Relaxed structures: Si0.96875Ge0.03125/Si0.75Ge0.25 on Si(110)

Each layer is strained to the substrate's lattice, and an alloy is one quasirandom cell.

A superlattice of the two layers (Ge18Si110), relaxed in r2SCAN:
128
Lattice="7.682 0 0 0 10.864 0 0 0 30.9508" pbc="T T T"
Si 0.004 0.001 0.954
Si 1.912 4.079 0.961
Si 5.768 4.098 0.984
Si 3.837 5.424 0.979
Si 0.003 5.452 0.973
Si 1.915 9.497 0.964
Si 5.768 9.504 0.966
Si 3.838 10.838 0.991
Si 0 1.358 2.873
Si 3.841 1.36 2.887
Si 1.916 2.714 2.877
Si 5.766 2.714 2.883
Si 0.001 6.794 2.899
Si 3.839 6.794 2.882
Si 1.917 8.148 2.89
Si 5.764 8.148 2.888
Si 0 0.011 4.799
Si 3.841 0.007 4.811
Si 1.917 4.067 4.799
Si 5.765 4.066 4.806
Si 0 5.43 4.811
Si 3.841 5.412 4.779
Si 1.917 9.518 4.804
Si 5.765 9.516 4.802
Si 0 1.36 6.729
Si 3.841 1.359 6.735
Si 1.921 2.717 6.727
Si 5.761 2.717 6.734
Si 0 6.793 6.728
Ge 3.841 6.792 6.725
Si 1.896 8.172 6.729
Si 5.786 8.172 6.727
Si 0.001 5.435 8.649
Si 0 0.008 8.657
Si 3.841 0.002 8.656
Si 1.917 4.071 8.65
Si 5.765 4.071 8.658
Si 3.841 5.414 8.671
Si 1.917 9.512 8.659
Si 5.765 9.512 8.654
Si 0.001 1.364 10.576
Si 3.841 1.363 10.576
Si 1.917 2.718 10.571
Si 5.765 2.717 10.58
Si 0.001 6.788 10.569
Si 3.841 6.786 10.572
Si 1.92 8.146 10.578
Si 5.762 8.144 10.568
Si 7.68 0.004 12.49
Si 1.917 4.073 12.493
Si 5.766 4.071 12.505
Si -0.001 5.437 12.493
Si 3.842 5.416 12.476
Si 1.917 9.514 12.495
Si 5.765 9.513 12.479
Si 3.844 10.862 12.491
Si 3.844 1.346 14.415
Si 7.679 1.343 14.424
Si 1.92 2.683 14.389
Si 5.762 2.706 14.426
Ge 3.845 6.817 14.404
Si 7.679 6.815 14.396
Si 1.896 8.183 14.429
Si 5.787 8.191 14.413
Si 5.763 9.534 16.341
Si 0.004 0.015 16.373
Si 3.837 0.011 16.354
Ge 1.917 4.008 16.367
Si 5.766 4.02 16.371
Ge 3.863 5.425 16.392
Ge 7.661 5.446 16.352
Si 1.919 9.514 16.369
Si 3.845 1.332 18.306
Si 7.678 1.341 18.323
Si 1.921 2.674 18.341
Si 5.762 2.696 18.31
Si 0.023 6.812 18.294
Si 3.818 6.791 18.335
Si 1.922 8.164 18.303
Ge 5.76 8.169 18.309
Si 1.936 4.045 20.25
Si 5.745 4.073 20.215
Ge 0.007 5.447 20.242
Si 3.833 5.416 20.23
Si 1.912 9.499 20.242
Si 3.838 10.836 20.223
Si 0.004 0.001 20.252
Si 5.77 9.526 20.27
Si 0.023 1.328 22.191
Ge 3.816 1.319 22.189
Si 1.899 2.704 22.171
Ge 5.783 2.73 22.189
Ge 3.844 6.808 22.171
Si 7.679 6.829 22.194
Si 1.901 8.184 22.194
Si 5.782 8.191 22.194
Si 0.008 0.008 24.145
Si 5.766 9.526 24.129
Ge 1.912 4.016 24.153
Si 5.768 4.048 24.173
Ge 3.858 5.437 24.175
Ge 7.663 5.464 24.152
Si 1.917 9.5 24.15
Si 3.834 10.846 24.164
Si 3.845 1.329 26.093
Si 7.678 1.335 26.096
Si 1.919 2.67 26.122
Si 5.762 2.694 26.088
Si 0.024 6.817 26.1
Si 3.816 6.798 26.122
Si 1.92 8.166 26.092
Ge 5.762 8.174 26.104
Si 0.006 0.008 28.036
Si 1.936 4.039 28.032
Si 5.744 4.068 27.993
Ge 0.007 5.44 28.036
Si 3.832 5.412 28.009
Si 1.913 9.503 28.027
Si 3.836 10.845 28.019
Si 5.769 9.529 28.069
Si 0.026 1.344 29.971
Ge 3.812 1.332 29.983
Si 1.9 2.737 29.983
Ge 5.782 2.739 29.972
Si 0.001 6.807 30.002
Ge 3.841 6.782 29.968
Si 1.902 8.173 29.971
Si 5.78 8.171 29.983
